Relaxed structures: Fm-3m Au(111) on Cmc21 Si2N2O(010)

6 cells of Au(111) on 1 of Si2N2O(010), with [1-21] along [001]; the film is strained by +1.8% and −3.7% in the plane and +1.3% along its normal. The learned potential PET-MAD placed the film on the substrate, for up to three pairs of terminations. DFT then relaxed up to 6 Å on each side of the interface, with the rest of the substrate held and the rest of the film rigid, and the same atoms of each slab alone.

The slab of Cmc21 Si2N2O(010) alone (28 N, 14 O and 28 Si atoms), relaxed in r2SCAN+rVV10:
70
Lattice="4.8488 0 0 0 8.8743 0 0 0 32" pbc="T T F"
N 3.146 2.575 7.087
O 0.42 4.437 7.072
N 3.148 6.303 7.082
Si 4.65 2.983 7.443
Si 4.651 5.891 7.442
O 2.526 0.001 7.979
Si 2.442 7.27 8.249
Si 2.441 1.605 8.251
N 0.771 2.058 8.467
N 0.772 6.817 8.465
N 3.169 1.896 9.834
N 3.17 6.978 9.834
Si 4.847 1.571 9.963
Si 4.848 7.303 9.96
O 0.305 0 10.204
O 2.665 4.436 10.704
Si 2.427 2.857 11.048
Si 2.427 6.016 11.048
N 0.75 2.496 11.204
N 0.751 6.38 11.205
N 3.174 2.507 12.565
N 3.174 6.367 12.565
Si 4.848 2.869 12.713
Si 4.848 6.005 12.713
O 0.255 4.437 13.053
O 2.679 0 13.457
Si 2.423 1.568 13.797
Si 2.423 7.306 13.797
N 0.749 1.93 13.945
N 0.749 6.944 13.945
N 3.174 1.93 15.31
N 3.174 6.944 15.31
Si 4.848 1.568 15.457
Si 4.848 7.306 15.457
O 0.255 0 15.798
O 2.679 4.437 16.202
Si 2.423 2.869 16.542
Si 2.423 6.005 16.542
N 0.749 2.507 16.69
N 0.749 6.367 16.69
N 3.174 2.507 18.055
N 3.174 6.367 18.055
Si 4.848 2.869 18.202
Si 4.848 6.005 18.202
O 0.255 4.437 18.543
O 2.679 0 18.946
Si 2.423 1.568 19.287
Si 2.423 7.306 19.287
N 0.749 1.93 19.434
N 0.749 6.944 19.434
N 3.174 1.938 20.798
N 3.174 6.937 20.798
Si 0.004 1.576 20.953
Si 0.004 7.298 20.953
O 0.255 0 21.305
O 2.737 4.437 21.791
Si 2.422 2.868 22.038
Si 2.422 6.007 22.037
N 0.745 2.538 22.171
N 0.745 6.336 22.171
N 3.195 2.374 23.532
N 3.195 6.5 23.532
Si 0.016 2.834 23.754
Si 0.015 6.04 23.753
O 0.087 4.437 24.03
Si 2.223 1.461 24.566
Si 2.223 7.413 24.566
O 2.822 0 24.933
N 0.731 1.897 24.94
N 0.73 6.978 24.939

The strained slab of Fm-3m Au(111) alone (30 Au atoms), relaxed in r2SCAN+rVV10:
30
Lattice="4.8488 0 0 0 8.8743 0 0 0 23.04" pbc="T T F"
Au 0.583 0.001 6.719
Au 3.007 1.479 6.721
Au 0.583 2.957 6.719
Au 3.007 4.436 6.72
Au 0.583 5.916 6.724
Au 3.007 7.396 6.72
Au 4.689 1.476 9.141
Au 2.264 2.955 9.142
Au 4.688 4.433 9.142
Au 2.265 5.913 9.142
Au 4.688 7.394 9.142
Au 2.264 8.872 9.142
Au 1.542 1.474 11.523
Au 3.966 2.953 11.523
Au 1.542 4.432 11.523
Au 3.966 5.911 11.523
Au 1.542 7.39 11.523
Au 3.966 8.869 11.523
Au 3.165 1.469 13.928
Au 0.74 2.948 13.928
Au 3.165 4.427 13.928
Au 0.74 5.906 13.928
Au 3.165 7.385 13.928
Au 0.74 8.864 13.928
Au 4.793 1.47 16.397
Au 2.369 2.949 16.397
Au 4.793 4.428 16.397
Au 2.369 5.907 16.397
Au 4.793 7.386 16.397
Au 2.369 8.865 16.397

The interface (30 Au, 28 N, 14 O and 28 Si atoms), relaxed in r2SCAN+rVV10:
100
Lattice="4.8488 0 0 0 8.8743 0 0 0 44.8" pbc="T T F"
O 2.941 0.002 7.247
N 0.738 1.727 7.79
N 0.739 7.149 7.791
Si 2.283 1.341 7.921
Si 2.285 7.535 7.917
N 3.2 1.956 9.164
N 3.2 6.92 9.163
Si 0.031 1.547 9.298
Si 0.031 7.331 9.299
O 0.117 0.002 9.858
O 2.716 4.438 10.051
Si 2.417 2.892 10.405
Si 2.416 5.984 10.405
N 0.75 2.534 10.532
N 0.75 6.344 10.533
N 3.174 2.513 11.902
N 3.175 6.363 11.901
Si 0 2.872 12.046
Si 0 6.002 12.047
O 0.246 4.437 12.403
O 2.679 0 12.787
Si 2.423 1.568 13.128
Si 2.423 7.306 13.128
N 0.749 1.93 13.275
N 0.749 6.944 13.275
N 3.174 1.93 14.64
N 3.174 6.944 14.64
Si 4.848 1.568 14.788
Si 4.848 7.306 14.788
O 0.255 0 15.128
O 2.679 4.437 15.532
Si 2.423 2.869 15.872
Si 2.423 6.005 15.872
N 0.749 2.507 16.02
N 0.749 6.367 16.02
N 3.174 2.507 17.385
N 3.174 6.367 17.385
Si 4.848 2.869 17.532
Si 4.848 6.005 17.532
O 0.255 4.437 17.873
O 2.679 0 18.277
Si 2.423 1.568 18.617
Si 2.423 7.306 18.617
N 0.749 1.93 18.765
N 0.749 6.944 18.765
N 3.174 1.93 20.13
N 3.174 6.944 20.13
Si 4.848 1.568 20.277
Si 4.848 7.306 20.277
O 0.253 0 20.619
O 2.685 4.437 21.024
Si 2.429 2.869 21.366
Si 2.429 6.005 21.367
N 0.754 2.505 21.506
N 0.755 6.37 21.507
N 3.181 2.516 22.886
N 3.181 6.36 22.886
Si 4.846 2.887 23.003
Si 4.846 5.989 23.004
O 0.266 4.438 23.34
O 2.495 0.001 23.539
Si 2.424 1.533 24.093
Si 2.424 7.343 24.093
N 0.777 2.013 24.258
N 0.776 6.863 24.258
N 3.189 1.689 25.602
N 3.188 7.189 25.602
Si 4.837 1.55 25.678
Si 4.837 7.327 25.678
O 0.553 0.002 25.93
Au 0.398 2.976 27.639
Au 0.399 5.906 27.641
Au 2.72 1.5 27.78
Au 2.836 4.441 27.827
Au 2.72 7.383 27.78
Au 0.329 0.005 28.287
Au 3.494 2.98 30.232
Au 1.04 4.443 30.17
Au 3.494 5.906 30.232
Au 3.376 0.006 30.314
Au 1.071 1.592 30.336
Au 1.072 7.293 30.337
Au 1.701 0.005 32.682
Au 4.125 1.484 32.682
Au 1.701 2.963 32.682
Au 4.125 4.442 32.682
Au 1.701 5.921 32.682
Au 4.125 7.401 32.682
Au 0.078 0 35.088
Au 2.502 1.479 35.088
Au 0.078 2.958 35.088
Au 2.502 4.437 35.088
Au 0.078 5.916 35.088
Au 2.502 7.395 35.088
Au 3.298 0.001 37.556
Au 0.874 1.48 37.556
Au 3.298 2.959 37.556
Au 0.874 4.438 37.556
Au 3.298 5.917 37.556
Au 0.874 7.396 37.556

The slab of Cmc21 Si2N2O(010) alone (28 N, 14 O and 28 Si atoms), relaxed in r2SCAN+rVV10:
70
Lattice="4.8488 0 0 0 8.8743 0 0 0 32" pbc="T T F"
O 2.941 0.002 6.543
N 0.738 1.727 7.086
N 0.739 7.149 7.087
Si 2.283 1.341 7.217
Si 2.285 7.535 7.213
N 3.2 1.956 8.46
N 3.2 6.92 8.459
Si 0.031 1.547 8.594
Si 0.031 7.331 8.595
O 0.117 0.002 9.154
O 2.716 4.438 9.347
Si 2.417 2.892 9.7
Si 2.416 5.984 9.701
N 0.75 2.534 9.828
N 0.75 6.344 9.829
N 3.174 2.513 11.198
N 3.175 6.363 11.197
Si 0 2.872 11.342
Si 0 6.002 11.343
O 0.246 4.437 11.699
O 2.679 0 12.083
Si 2.423 1.568 12.424
Si 2.423 7.306 12.424
N 0.749 1.93 12.571
N 0.749 6.944 12.571
N 3.174 1.93 13.936
N 3.174 6.944 13.936
Si 4.848 1.568 14.084
Si 4.848 7.306 14.084
O 0.255 0 14.424
O 2.679 4.437 14.828
Si 2.423 2.869 15.168
Si 2.423 6.005 15.168
N 0.749 2.507 15.316
N 0.749 6.367 15.316
N 3.174 2.507 16.681
N 3.174 6.367 16.681
Si 4.848 2.869 16.828
Si 4.848 6.005 16.828
O 0.255 4.437 17.169
O 2.679 0 17.573
Si 2.423 1.568 17.913
Si 2.423 7.306 17.913
N 0.749 1.93 18.061
N 0.749 6.944 18.061
N 3.174 1.93 19.426
N 3.174 6.944 19.426
Si 4.848 1.568 19.573
Si 4.848 7.306 19.573
O 0.255 0 19.915
O 2.677 4.437 20.299
Si 2.427 2.872 20.658
Si 2.427 6.002 20.658
N 0.751 2.509 20.804
N 0.751 6.365 20.804
N 3.177 2.53 22.174
N 3.177 6.345 22.174
Si 4.843 2.892 22.301
Si 4.843 5.983 22.301
O 0.297 4.437 22.659
O 2.52 0 22.856
Si 2.455 1.545 23.414
Si 2.455 7.329 23.414
N 0.774 1.964 23.548
N 0.774 6.91 23.548
Si 4.704 1.344 24.789
Si 4.704 7.532 24.789
N 3.161 1.731 24.921
N 3.161 7.144 24.92
O 0.507 0.001 25.455
